Relaxed structures from a DFT study of these cases:
- Pb (Fm-3m)
- pseudomorphic Pb on W(100)

They can include metastable forms and reference structures, such as a clean host or a free molecule. Learned potentials proposed many of the starting structures, and made any amorphous part.

Whole layers (PbW10, net moment 0.8 μB), relaxed in r2SCAN+rVV10 with the first 2 atoms held:
11
Lattice="3.1616 0 0 0 3.1616 0 0 0 36.2" pbc="T T F"
W 0 0 2
W 1.581 1.581 3.581
W 0 0 5.152
W 1.581 1.581 6.737
W 0 0 8.311
W 1.581 1.581 9.893
W 0 0 11.473
W 1.581 1.581 13.041
W 0 0 14.643
W 1.581 1.581 16.101
Pb 0 0 18.289

Whole layers (PbW10), relaxed in PBEsol with the first 2 atoms held:
11
Lattice="3.1545 0 0 0 3.1545 0 0 0 36.1185" pbc="T T F"
W 0 0 1.996
W 1.577 1.577 3.573
W 0 0 5.136
W 1.577 1.577 6.719
W 0 0 8.289
W 1.577 1.577 9.867
W 0 0 11.443
W 1.577 1.577 13.011
W 0 0 14.606
W 1.577 1.577 16.062
Pb 0 0 18.254

Whole layers (PbW10), relaxed in rev-vdW-DF2 with the first 2 atoms held:
11
Lattice="3.172 0 0 0 3.172 0 0 0 36.3191" pbc="T T F"
W 0 0 2.007
W 1.586 1.586 3.593
W 0 0 5.167
W 1.586 1.586 6.757
W 0 0 8.337
W 1.586 1.586 9.922
W 0 0 11.508
W 1.586 1.586 13.083
W 0 0 14.689
W 1.586 1.586 16.152
Pb 0 0 18.384

Whole layers (PbW10), relaxed in RPBE with the first 2 atoms held:
11
Lattice="3.1975 0 0 0 3.1975 0 0 0 36.6112" pbc="T T F"
W 0 0 2.023
W 1.599 1.599 3.621
W 0 0 5.21
W 1.599 1.599 6.811
W 0 0 8.403
W 1.599 1.599 10.003
W 0 0 11.599
W 1.599 1.599 13.186
W 0 0 14.807
W 1.599 1.599 16.279
Pb 0 0 18.543

Whole layers (Pb2W10, net moment 0.8 μB), relaxed in r2SCAN+rVV10 with the first 2 atoms held:
12
Lattice="3.1616 0 0 0 3.1616 0 0 0 36.2" pbc="T T F"
W 0 0 2
W 1.581 1.581 3.581
W 0 0 5.153
W 1.581 1.581 6.736
W 0 0 8.312
W 1.581 1.581 9.894
W 0 0 11.478
W 1.581 1.581 13.039
W 0 0 14.644
W 1.581 1.581 16.107
Pb 0 0 18.206
Pb 1.581 1.581 21.184

Whole layers (Pb2W10, net moment 0.8 μB), relaxed in r2SCAN+rVV10 with the first 2 atoms held:
12
Lattice="3.1616 0 0 0 3.1616 0 0 0 36.2" pbc="T T F"
W 0 0 2
W 1.581 1.581 3.581
W 0 0 5.154
W 1.581 1.581 6.734
W 0 3.161 8.313
W 1.58 1.58 9.894
W 3.161 3.161 11.481
W 1.58 1.58 13.035
W 3.161 3.161 14.646
W 1.58 1.58 16.118
Pb 3.161 3.161 18.143
Pb 3.158 3.158 21.216

Whole layers (Pb2W10), relaxed in PBEsol with the first 2 atoms held:
12
Lattice="3.1545 0 0 0 3.1545 0 0 0 36.1185" pbc="T T F"
W 0 0 1.995
W 1.577 1.577 3.573
W 0 0 5.138
W 1.578 1.578 6.717
W 0.001 0.001 8.291
W 1.579 1.578 9.868
W 0.002 0.001 11.453
W 1.58 1.579 13.007
W 0.003 0.001 14.608
W 1.58 1.579 16.083
Pb 0.003 0.001 18.117
Pb 3.154 0.001 21.183

Whole layers (Pb2W10), relaxed in rev-vdW-DF2 with the first 2 atoms held:
12
Lattice="3.172 0 0 0 3.172 0 0 0 36.3191" pbc="T T F"
W 0 0 2.007
W 1.586 1.586 3.593
W 0 0 5.169
W 1.587 1.586 6.755
W 0.001 0 8.338
W 1.587 1.586 9.922
W 0.002 0 11.515
W 1.588 1.586 13.076
W 0.002 0 14.69
W 1.588 1.586 16.169
Pb 0.002 0 18.235
Pb 0.002 0 21.349

Whole layers (Pb2W10), relaxed in RPBE with the first 2 atoms held:
12
Lattice="3.1975 0 0 0 3.1975 0 0 0 36.6112" pbc="T T F"
W 0 0 2.023
W 1.599 1.599 3.621
W 0.001 0 5.212
W 1.601 1.599 6.81
W 0.002 0 8.405
W 1.602 1.599 10.004
W 0.004 0 11.608
W 1.603 1.599 13.182
W 0.005 0 14.809
W 1.603 1.599 16.298
Pb 0.005 3.197 18.394
Pb 0.007 3.197 21.57

Whole layers (Pb3W10, net moment 0.7 μB), relaxed in r2SCAN+rVV10 with the first 2 atoms held:
13
Lattice="3.1616 0 0 0 3.1616 0 0 0 36.2" pbc="T T F"
W 0 0 2
W 1.581 1.581 3.581
W 0 0 5.153
W 1.581 1.581 6.735
W 0 0 8.311
W 1.581 1.581 9.893
W 0 0 11.475
W 1.581 1.581 13.038
W 0 0 14.642
W 1.581 1.581 16.102
Pb 0 0 18.241
Pb 1.581 1.581 21.336
Pb 0 0 23.996

Whole layers (Pb3W10), relaxed in PBEsol with the first 2 atoms held:
13
Lattice="3.1545 0 0 0 3.1545 0 0 0 36.1185" pbc="T T F"
W 0 0 1.995
W 1.577 1.577 3.573
W 0 0 5.137
W 1.578 1.578 6.718
W 0.001 0.001 8.289
W 1.578 1.578 9.866
W 0.001 0.001 11.444
W 1.579 1.579 13.007
W 0.002 0.001 14.603
W 1.579 1.579 16.065
Pb 0.004 0.003 18.214
Pb 1.639 1.634 21.22
Pb 0.033 0.03 23.87

Whole layers (Pb3W10), relaxed in rev-vdW-DF2 with the first 2 atoms held:
13
Lattice="3.172 0 0 0 3.172 0 0 0 36.3191" pbc="T T F"
W 0 0 2.007
W 1.586 1.586 3.593
W 0 0 5.167
W 1.586 1.586 6.756
W 0 0 8.337
W 1.585 1.586 9.922
W 3.171 0 11.509
W 1.585 1.586 13.08
W 3.171 0 14.687
W 1.585 1.587 16.155
Pb 0.002 0.005 18.34
Pb 1.72 1.752 21.429
Pb 0.058 0.078 24.138

Whole layers (Pb3W10), relaxed in RPBE with the first 2 atoms held:
13
Lattice="3.1975 0 0 0 3.1975 0 0 0 36.6112" pbc="T T F"
W 0 0 2.023
W 1.599 1.599 3.621
W 0.002 3.196 5.21
W 1.602 1.596 6.811
W 0.005 3.193 8.403
W 1.605 1.593 10.003
W 0.007 3.191 11.601
W 1.607 1.591 13.184
W 0.009 3.19 14.805
W 1.609 1.591 16.284
Pb 0.018 3.197 18.502
Pb 2.031 2.016 21.822
Pb 0.282 0.266 24.588

Whole layers (Pb3W10, net moment 0.7 μB), relaxed in r2SCAN+rVV10 with the first 2 atoms held:
13
Lattice="3.1616 0 0 0 3.1616 0 0 0 36.2" pbc="T T F"
W 0 0 2
W 1.581 1.581 3.581
W 0 0 5.152
W 1.582 1.581 6.735
W 0.001 0.001 8.31
W 1.582 1.581 9.892
W 0.002 0.001 11.475
W 1.584 1.583 13.036
W 0.003 0.002 14.639
W 1.585 1.583 16.105
Pb 0.022 0.02 18.216
Pb 2.356 2.339 21.352
Pb 0.42 0.403 24.133

Whole layers (PbW10, net moment 1.8 μB), relaxed in r2SCAN+rVV10 with the first 2 atoms held:
11
Lattice="3.1616 0 0 0 3.1616 0 0 0 36.2" pbc="T T F"
W 0 0 2
W 1.581 1.581 3.581
W 0 0 5.152
W 1.581 1.581 6.736
W 0 0 8.307
W 1.581 1.581 9.9
W 0 0 11.451
W 1.581 1.581 13.056
W 0 0 14.541
Pb 1.581 1.581 16.621
W 0 0 18.63

Whole layers (PbW10), relaxed in PBEsol with the first 2 atoms held:
11
Lattice="3.1545 0 0 0 3.1545 0 0 0 36.1185" pbc="T T F"
W 0 0 1.996
W 1.577 1.577 3.573
W 0 0 5.138
W 1.577 1.577 6.719
W 0 0 8.288
W 1.577 1.577 9.874
W 3.149 0 11.428
W 1.567 1.577 13.024
W 3.139 0 14.515
Pb 1.871 1.577 16.648
W 0.468 0 18.622

Whole layers (PbW10), relaxed in rev-vdW-DF2 with the first 2 atoms held:
11
Lattice="3.172 0 0 0 3.172 0 0 0 36.3191" pbc="T T F"
W 0 0 2.007
W 1.586 1.586 3.593
W 0 0 5.169
W 1.587 1.585 6.758
W 0.001 3.171 8.335
W 1.588 1.585 9.926
W 0.003 3.17 11.493
W 1.589 1.584 13.108
W 0.005 3.17 14.573
Pb 0.057 1.583 17.089
W 1.618 3.169 19.096

Whole layers (PbW10), relaxed in RPBE with the first 2 atoms held:
11
Lattice="3.1975 0 0 0 3.1975 0 0 0 36.6112" pbc="T T F"
W 0 0 2.023
W 1.599 1.599 3.621
W 3.197 0 5.213
W 1.598 1.599 6.812
W 3.196 0 8.402
W 1.597 1.599 10.006
W 3.196 0 11.583
W 1.597 1.599 13.213
W 3.195 0 14.687
Pb 3.179 1.599 17.254
W 1.589 0 19.288

Whole layers (PbW10, net moment 1.9 μB), relaxed in r2SCAN+rVV10 with the first 2 atoms held:
11
Lattice="3.1616 0 0 0 3.1616 0 0 0 36.2" pbc="T T F"
W 0 0 2
W 1.581 1.581 3.581
W 0.001 0 5.153
W 1.581 1.581 6.736
W 0.001 0 8.308
W 1.581 1.581 9.899
W 3.159 0 11.451
W 1.574 1.581 13.059
W 3.14 0 14.539
Pb 2.093 1.58 16.755
W 0.778 3.16 18.799

Whole layers (PbW10, net moment 1.7 μB), relaxed in r2SCAN+rVV10 with the first 2 atoms held:
11
Lattice="3.1616 0 0 0 3.1616 0 0 0 36.2" pbc="T T F"
W 0 0 2
W 1.581 1.581 3.581
W 0 0 5.155
W 1.581 1.581 6.736
W 0 0 8.309
W 1.581 1.581 9.896
W 3.161 0 11.452
W 1.58 1.581 13.065
W 3.161 0 14.526
Pb 3.149 1.581 17.001
W 1.574 0 18.994
